Relaxed structures: P-62m TaN(11-20) on P4/nmm NdOBr(001)

3 cells of TaN(11-20) on 5 of NdOBr(001), with [1-100] along [120]; the film is strained by +3.8% and +0.6% in the plane and −1.4% along its normal. The learned potential PET-MAD placed the film on the substrate, for up to three pairs of terminations. DFT then relaxed up to 6 Å on each side of the interface, with the rest of the substrate held and the rest of the film rigid, and the same atoms of each slab alone.

The interface (30 Br, 45 N, 30 Nd, 30 O and 45 Ta atoms), relaxed in r2SCAN+rVV10:
180
Lattice="4.0469 8.0938 0 -8.0938 4.0469 0 0 0 48" pbc="T T F"
Br -6.072 4.049 6.557
Br -2.025 4.049 6.557
Br 2.022 4.049 6.557
Br -2.025 8.096 6.557
Br 2.022 8.096 6.557
Nd -4.046 2.024 8.185
Nd 0.001 2.024 8.185
Nd -4.046 6.071 8.185
Nd 0.001 6.071 8.185
Nd -4.046 10.118 8.185
O -2.019 2.025 9.421
O -8.09 4.048 9.423
O -4.043 4.048 9.423
O 0.004 4.049 9.423
O -6.066 6.071 9.421
O -2.019 6.071 9.421
O 2.028 6.071 9.421
O -4.043 8.095 9.423
O 0.004 8.095 9.423
O -2.019 10.118 9.421
Nd -6.069 4.049 10.663
Nd -2.022 4.049 10.663
Nd 2.025 4.049 10.663
Nd -2.022 8.096 10.663
Nd 2.025 8.096 10.663
Br -4.047 2.023 12.197
Br 0 2.023 12.197
Br -4.047 6.07 12.197
Br 0 6.07 12.197
Br -4.047 10.117 12.197
Br -6.07 4.047 14.309
Br -2.023 4.047 14.309
Br 2.023 4.047 14.309
Br -2.023 8.094 14.309
Br 2.023 8.094 14.309
Nd -4.047 2.023 15.823
Nd 0 2.023 15.823
Nd -4.047 6.07 15.823
Nd 0 6.07 15.823
Nd -4.047 10.117 15.823
O 0 0 17.003
O -2.023 2.023 17.003
O -4.047 4.047 17.003
O 0 4.047 17.003
O -6.07 6.07 17.003
O -2.023 6.07 17.003
O 2.023 6.07 17.003
O -4.047 8.094 17.003
O 0 8.094 17.003
O -2.023 10.117 17.003
Nd -6.07 4.047 18.183
Nd -2.023 4.047 18.183
Nd 2.023 4.047 18.183
Nd -2.023 8.094 18.183
Nd 2.023 8.094 18.183
Br -4.047 2.023 19.698
Br 0 2.023 19.698
Br -4.047 6.07 19.698
Br 0 6.07 19.698
Br -4.047 10.117 19.698
Br -6.07 4.047 21.809
Br -2.023 4.047 21.809
Br 2.023 4.047 21.809
Br -2.023 8.094 21.809
Br 2.023 8.094 21.809
Nd -4.048 2.025 23.324
Nd 0.004 2.021 23.312
Nd -4.051 6.072 23.317
Nd 0 6.069 23.321
Nd -4.046 10.117 23.326
O 0.003 0.004 24.504
O -2.014 2.023 24.492
O 0.002 4.041 24.493
O -4.049 4.052 24.501
O -6.071 6.07 24.504
O -2.032 6.07 24.492
O 2.025 6.071 24.502
O -4.049 8.092 24.508
O 0 8.092 24.488
O -2.026 10.118 24.502
Nd -6.072 4.049 25.681
Nd -2.021 4.046 25.665
Nd 2.02 4.045 25.677
Nd -2.021 8.09 25.674
Nd 2.023 8.098 25.671
Br -0.045 6.06 27.207
Br 0.038 10.092 27.21
Br 0.026 2.042 27.31
Br -4.073 6.074 27.31
Br -4.038 10.141 27.274
N -1.89 1.111 30.273
N -4.594 2.458 30.316
N -7.266 3.808 30.287
N 0.608 6.043 30.319
N -2.103 7.385 30.27
N -4.819 8.727 30.293
N -0.651 3.586 30.66
N -3.336 4.909 30.667
N -6.042 6.27 30.662
Ta 0.008 1.515 31.073
Ta -2.693 2.872 31.101
Ta -5.386 4.219 31.109
Ta 1.394 4.275 31.111
Ta -1.297 5.623 31.099
Ta -4 6.979 31.079
Ta 1.382 7.628 31.149
Ta -1.324 8.962 31.144
Ta -4.019 10.316 31.128
N -1.446 1.974 32.748
N -2.542 6.521 32.748
N -4.146 3.326 32.762
N -6.846 4.674 32.753
N 0.155 5.167 32.762
N -5.238 7.866 32.756
N 1.379 7.619 33.189
N -1.322 8.968 33.186
N -4.018 10.317 33.174
Ta -0.646 3.57 33.699
Ta -3.343 4.924 33.698
Ta 2.056 5.592 33.731
Ta -6.042 6.27 33.697
Ta -0.645 6.941 33.73
Ta -3.343 8.29 33.723
Ta 3.4 8.298 33.722
Ta 0.701 9.646 33.729
Ta -1.999 10.994 33.729
N -1.879 1.123 35.289
N -4.577 2.472 35.289
N -7.275 3.821 35.289
N 0.587 6.023 35.289
N -2.111 7.372 35.289
N -4.808 8.721 35.289
N -0.645 3.572 35.743
N -3.343 4.921 35.743
N -6.041 6.27 35.743
Ta 0.027 1.549 36.288
Ta -2.671 2.898 36.288
Ta -5.369 4.247 36.288
Ta 1.376 4.246 36.289
Ta -1.322 5.595 36.289
Ta -4.02 6.944 36.289
Ta 1.377 7.62 36.278
Ta -1.321 8.969 36.278
Ta -4.019 10.318 36.278
N -1.426 2.014 37.877
N -4.123 3.363 37.877
N -6.822 4.712 37.877
N 0.138 5.134 37.88
N -2.56 6.483 37.88
N -5.258 7.832 37.88
N 1.381 7.623 38.265
N -1.317 8.972 38.265
N -4.015 10.321 38.265
Ta 2.059 5.609 38.826
Ta -0.638 6.958 38.826
Ta -3.336 8.307 38.826
Ta 3.396 8.287 38.828
Ta 0.698 9.636 38.828
Ta -2 10.985 38.828
Ta -0.644 3.574 38.969
Ta -3.342 4.923 38.969
Ta -6.04 6.272 38.969
N -1.946 0.98 40.425
N -4.643 2.329 40.425
N -7.341 3.678 40.425
N 0.659 6.188 40.425
N -2.039 7.537 40.425
N -4.737 8.886 40.425
Ta 0.059 1.619 41.13
Ta -2.639 2.968 41.13
Ta 1.352 4.207 41.145
Ta -5.337 4.317 41.13
Ta -1.346 5.556 41.145
Ta -4.043 6.905 41.145
N -0.643 3.588 41.365
N -3.34 4.937 41.365
N -6.038 6.286 41.365
Ta 1.381 7.63 41.561
Ta -1.316 8.979 41.561
Ta -4.014 10.328 41.561

The strained slab of P-62m TaN(11-20) alone (45 N and 45 Ta atoms), relaxed in r2SCAN+rVV10:
90
Lattice="4.0469 8.0938 0 -8.0938 4.0469 0 0 0 25.6" pbc="T T F"
N -1.88 1.111 7.164
N -4.578 2.461 7.164
N -7.276 3.809 7.164
N 0.59 6.047 7.164
N -2.108 7.396 7.164
N -4.806 8.745 7.164
N -0.645 3.579 7.54
N -3.343 4.928 7.54
N -6.04 6.277 7.54
Ta 0.012 1.524 7.973
Ta -2.686 2.873 7.973
Ta -5.384 4.222 7.973
Ta 1.396 4.285 7.973
Ta -1.302 5.634 7.973
Ta -4 6.983 7.973
Ta 1.379 7.626 8.014
Ta -1.319 8.975 8.014
Ta -4.017 10.324 8.014
N -1.446 1.982 9.63
N -4.144 3.331 9.63
N -6.841 4.68 9.63
N 0.156 5.176 9.63
N -2.542 6.525 9.63
N -5.24 7.874 9.63
N 1.378 7.626 10.058
N -1.319 8.975 10.058
N -4.017 10.323 10.058
Ta -0.645 3.579 10.573
Ta -3.342 4.928 10.573
Ta 2.055 5.599 10.605
Ta -6.04 6.277 10.573
Ta -0.643 6.948 10.605
Ta -3.341 8.297 10.605
Ta 3.4 8.303 10.604
Ta 0.702 9.652 10.604
Ta -1.996 11.001 10.604
N -1.878 1.129 12.165
N -4.576 2.478 12.165
N -7.274 3.827 12.165
N 0.588 6.029 12.166
N -2.109 7.378 12.166
N -4.807 8.727 12.166
N -0.644 3.578 12.62
N -3.342 4.927 12.62
N -6.04 6.276 12.62
Ta 0.028 1.555 13.165
Ta -2.67 2.904 13.165
Ta -5.368 4.253 13.165
Ta 1.377 4.252 13.166
Ta -1.321 5.601 13.166
Ta -4.019 6.95 13.166
Ta 1.378 7.626 13.155
Ta -1.32 8.975 13.155
Ta -4.018 10.324 13.155
N -1.425 2.021 14.754
N -4.122 3.37 14.754
N -6.82 4.718 14.754
N 0.139 5.14 14.757
N -2.559 6.489 14.757
N -5.257 7.838 14.757
N 1.382 7.63 15.142
N -1.316 8.979 15.142
N -4.014 10.328 15.142
Ta 2.061 5.616 15.703
Ta -0.637 6.965 15.703
Ta -3.335 8.314 15.703
Ta 3.397 8.293 15.705
Ta 0.699 9.642 15.705
Ta -1.999 10.991 15.705
Ta -0.643 3.58 15.845
Ta -3.341 4.929 15.845
Ta -6.039 6.278 15.845
N -1.944 0.986 17.302
N -4.642 2.335 17.302
N -7.34 3.684 17.302
N 0.66 6.195 17.302
N -2.038 7.543 17.302
N -4.736 8.892 17.302
Ta 0.06 1.625 18.007
Ta -2.638 2.974 18.007
Ta 1.353 4.213 18.022
Ta -5.336 4.323 18.007
Ta -1.344 5.562 18.022
Ta -4.042 6.911 18.022
N -0.641 3.595 18.242
N -3.339 4.944 18.242
N -6.037 6.293 18.242
Ta 1.383 7.636 18.438
Ta -1.315 8.985 18.438
Ta -4.013 10.334 18.438
